Relaxed surfaces of Ag2MnV3S8 (P213)

Miller indices refer to the conventional cell with roughly a = 10.1 Å. A slab's termination, or an adsorbate's site, needn't be the most stable one. Unless it was free, the lattice is the bulk crystal's, which may come from another functional.

A (100) slab (16 Ag, 8 Mn, 64 S and 24 V atoms, net moment 64 μB), relaxed in r2SCAN+rVV10:
112
Lattice="10.1112 0 0 0 10.1112 0 0 0 34.5206" pbc="T T F"
S 9.417 4.369 7.638
S 1.517 1.65 8.104
S 3.641 3.633 8.113
S 6.704 6.541 8.132
Ag 7.911 2.672 8.225
S 8.682 8.755 8.236
S 1.342 6.387 8.416
S 4.047 8.944 8.445
S 6.22 1.018 8.484
Mn 3.786 1.321 8.541
V 1.399 3.946 8.617
V 9.009 6.495 8.638
V 6.412 8.723 8.829
Ag 0.057 0.213 9.424
Ag 5.251 4.993 9.355
V 1.399 6.411 10.718
V 3.734 8.598 10.743
S 1.051 3.955 10.823
S 9.044 6.091 10.828
S 3.971 0.933 10.925
V 6.28 1.165 10.975
S 3.766 6.269 11.002
S 1.365 8.759 10.971
S 6.19 8.831 11.027
S 8.736 1.359 11.143
S 6.423 3.623 11.088
Mn 8.754 3.685 11.132
Ag 2.413 2.382 12.031
Ag 7.718 7.43 12.331
S 1.454 6.433 13.22
S 3.662 8.581 13.238
S 6.428 1.344 13.398
Mn 1.315 8.788 13.383
S 8.597 3.6 13.484
S 3.794 3.785 13.479
V 3.871 6.144 13.495
S 1.108 1.063 13.562
V 6.142 3.775 13.569
S 9.052 8.941 13.617
V 8.846 1.202 13.675
S 6.236 6.156 13.71
Ag 10.066 5.154 14.639
Ag 4.966 9.986 14.751
V 3.782 3.833 15.83
S 1.165 8.988 15.771
V 1.104 1.254 15.93
S 6.152 3.99 15.922
S 4.008 6.207 15.856
S 8.859 1.234 16.015
V 8.909 8.995 16.009
S 3.574 1.405 16.077
S 1.343 3.692 16.077
Mn 6.397 6.383 16.089
S 8.752 6.53 16.172
S 6.485 8.743 16.22
Ag 2.651 7.707 17.119
Ag 7.46 2.652 17.401
S 1.359 1.474 18.349
S 3.626 3.687 18.3
Mn 3.714 1.327 18.431
S 6.537 6.461 18.444
S 8.768 8.747 18.444
V 1.203 3.939 18.511
S 1.252 6.29 18.506
V 9.007 6.309 18.591
S 3.959 9.046 18.599
S 6.103 1.151 18.665
S 8.946 3.932 18.749
V 6.329 8.889 18.691
Ag 5.145 4.93 19.77
Ag 0.045 0.098 19.881
S 3.875 1.1 20.811
V 1.265 6.257 20.846
S 1.059 3.885 20.904
V 6.241 1.089 21.025
S 9.003 6.119 20.958
S 1.515 8.656 21.037
V 3.969 8.83 20.952
S 6.317 8.84 21.042
Mn 8.796 3.732 21.138
S 3.683 6.4 21.122
S 8.658 1.378 21.301
S 6.449 3.525 21.282
Ag 2.394 2.375 22.19
Ag 7.698 7.437 22.49
S 1.375 6.414 23.378
Mn 1.357 8.741 23.388
S 3.688 8.679 23.433
S 6.345 1.213 23.519
S 8.747 3.703 23.55
S 3.921 3.775 23.493
V 3.831 6.22 23.546
S 6.14 5.989 23.596
S 1.067 1.035 23.693
S 9.061 9.011 23.698
V 8.712 1.355 23.802
V 6.378 3.542 23.777
Ag 10.054 5.269 25.097
Ag 4.86 10.049 25.166
V 3.699 3.667 25.692
V 1.102 1.439 25.882
V 8.712 9.001 25.904
S 3.891 6.074 26.037
Mn 6.325 6.376 25.98
S 8.769 1.331 26.104
S 6.065 3.889 26.076
S 1.43 3.7 26.284
Ag 2.2 7.728 26.295
S 3.407 1.485 26.389
S 8.594 6.705 26.416
S 6.47 8.688 26.408
S 0.694 9.425 26.882

A (100) slab (16 Ag, 8 Mn, 64 S and 24 V atoms, net moment 64 μB), relaxed in r2SCAN+rVV10:
112
Lattice="10.1112 0 0 0 10.1112 0 0 0 34.6293" pbc="T T F"
S 1.824 8.304 7.894
S 1.071 3.937 8.117
S 4.046 0.845 8.223
S 9.238 6.072 8.214
Ag 0.111 9.854 8.223
S 6.256 9.047 8.305
S 3.879 6.242 8.526
S 8.59 1.398 8.617
S 6.425 3.545 8.583
Mn 8.885 3.809 8.623
V 1.429 6.142 8.732
V 4.025 8.658 8.757
V 6.205 1.209 8.957
Ag 2.41 2.293 9.283
Ag 7.716 7.47 9.493
S 3.757 3.737 10.947
V 3.902 6.086 10.867
S 1.448 6.412 10.944
S 3.646 8.593 10.933
S 8.577 3.598 10.986
V 6.127 3.822 10.976
Mn 1.226 8.84 11.019
S 1.11 1.099 11.056
S 6.269 6.199 11.122
S 8.984 8.917 11.125
V 8.815 1.234 11.155
S 6.342 1.353 11.161
Ag 9.969 5.085 12.266
Ag 4.893 9.955 12.509
V 3.782 3.857 13.296
S 4.031 6.202 13.303
S 6.164 4.021 13.364
S 1.13 9.048 13.429
V 1.039 1.295 13.47
S 8.812 1.257 13.518
V 8.914 9.017 13.547
S 3.514 1.452 13.628
S 1.343 3.701 13.614
Mn 6.404 6.388 13.556
S 8.745 6.562 13.719
S 6.505 8.727 13.774
Ag 2.697 7.676 14.614
Ag 7.407 2.687 14.907
S 3.605 3.709 15.793
S 1.322 1.507 15.883
S 6.528 6.483 15.934
Mn 3.691 1.352 15.978
V 1.181 3.97 16.049
S 1.239 6.328 16.038
S 8.75 8.777 15.981
V 8.996 6.334 16.143
S 3.925 9.069 16.136
S 6.09 1.16 16.197
V 6.319 8.907 16.245
S 8.922 3.942 16.273
Ag 5.122 4.967 17.219
Ag 0.066 0.089 17.411
S 3.866 1.114 18.357
S 1.035 3.896 18.432
V 1.264 6.26 18.384
S 8.981 6.098 18.493
V 3.94 8.832 18.487
V 6.236 1.086 18.58
S 3.695 6.39 18.648
S 6.295 8.839 18.591
S 6.378 3.549 18.746
Mn 8.747 3.703 18.651
S 1.472 8.684 18.695
S 8.66 1.346 18.836
Ag 2.352 2.368 19.722
Ag 7.752 7.49 20.015
S 1.45 6.44 20.856
S 3.689 8.605 20.91
S 6.398 1.355 21.015
S 8.569 3.603 21.001
S 3.756 3.799 21.111
V 3.858 6.15 21.083
Mn 1.348 8.779 21.073
V 6.095 3.76 21.159
S 6.186 6.119 21.2
S 1.108 1.034 21.265
V 8.838 1.198 21.333
S 9.087 8.965 21.326
Ag 9.948 5.212 22.12
Ag 4.913 10.082 22.363
S 1.287 3.702 23.469
V 3.76 3.821 23.474
S 3.928 6.25 23.505
S 1.214 8.968 23.507
S 3.522 1.457 23.644
S 6.166 3.956 23.573
Mn 6.281 6.327 23.61
V 1.072 1.234 23.653
S 8.812 1.318 23.682
S 8.701 6.574 23.696
S 6.503 8.755 23.686
V 8.958 9.081 23.763
Ag 2.661 7.696 25.136
Ag 7.466 2.762 25.346
V 1.15 3.846 25.672
V 9.081 6.509 25.872
V 6.484 9.025 25.897
Mn 3.829 1.246 26.007
S 1.369 1.51 26.047
S 3.534 3.658 26.012
S 8.935 8.924 26.103
S 1.2 6.12 26.324
S 9.102 4.211 26.407
Ag 5.166 5.313 26.407
S 4.182 9.095 26.415
S 6.127 1.119 26.512
S 6.879 6.863 26.735
